Relaxed point defects in Nb4O5 (Cmmm)

Each is one defect in a periodic cell, named by the atoms that it adds and removes. Nearby atoms may have rearranged, and its site needn't be the most stable one. Unless it was free, the lattice is the bulk crystal's, which may come from another functional.

One O vacancy (Nb28O34), relaxed in r2SCAN:
62
Lattice="8.4381 0 4.1113 6.3286 -6.3927 -4.1113 12.6572 0 -8.2225" pbc="T T T"
Nb 12.657 -6.365 -8.223
Nb 14.77 -4.357 -8.223
Nb 18.986 -4.362 -8.225
O 16.876 -4.289 -8.219
O 21.095 -4.278 -8.222
O 12.657 -4.238 -8.223
O 14.766 -2.124 -8.223
Nb 12.657 -2.028 -8.223
Nb 16.871 -2.046 -8.223
O 12.659 -6.381 -6.167
O 21.094 -6.381 -6.167
O 10.545 -4.332 -6.166
O 14.773 -4.336 -6.167
O 18.98 -4.336 -6.167
O 23.207 -4.332 -6.167
O 12.659 -2.067 -6.168
O 16.876 -2.072 -6.167
O 21.093 -2.067 -6.165
O 10.542 -0.006 -6.166
Nb 12.653 -0.001 -6.157
O 14.765 0 -6.167
Nb 16.876 -0.004 -6.167
Nb 14.766 -4.362 -4.109
Nb 18.982 -4.357 -4.111
Nb 6.329 -4.309 -4.111
O 8.429 -4.28 -4.113
Nb 10.546 -4.349 -4.112
O 12.657 -4.278 -4.112
O 16.876 -4.289 -4.114
Nb 8.424 -2.063 -4.112
O 10.561 -2.14 -4.111
O 14.775 -2.125 -4.115
O 18.987 -2.124 -4.111
Nb 12.671 -2.05 -4.112
Nb 16.881 -2.046 -4.111
Nb 10.534 -0.024 -4.11
Nb 14.755 -0.008 -4.11
Nb 18.979 -0.005 -4.11
O 6.324 -4.322 -2.052
O 10.548 -4.329 -2.056
O 14.771 -4.322 -2.059
O 4.222 -2.079 -2.059
O 8.429 -2.081 -2.061
O 12.666 -2.081 -2.051
O 16.873 -2.079 -2.052
Nb 4.231 -0.008 -2.059
Nb 8.431 -0.01 -2.058
O 10.548 -0.016 -2.056
Nb 12.664 -0.01 -2.053
Nb 16.864 -0.008 -2.052
Nb 10.55 -4.349 0.001
O 12.666 -4.28 0.002
O 6.32 -2.125 0.004
O 10.534 -2.14 -0.001
Nb 12.672 -2.063 0.001
Nb 8.425 -2.05 0.001
Nb 2.116 -0.005 -0.001
Nb 6.34 -0.008 -0.001
Nb 10.561 -0.024 -0.001
Nb 8.442 -0.001 2.046
O 6.33 0 2.055
O 10.554 -0.006 2.054
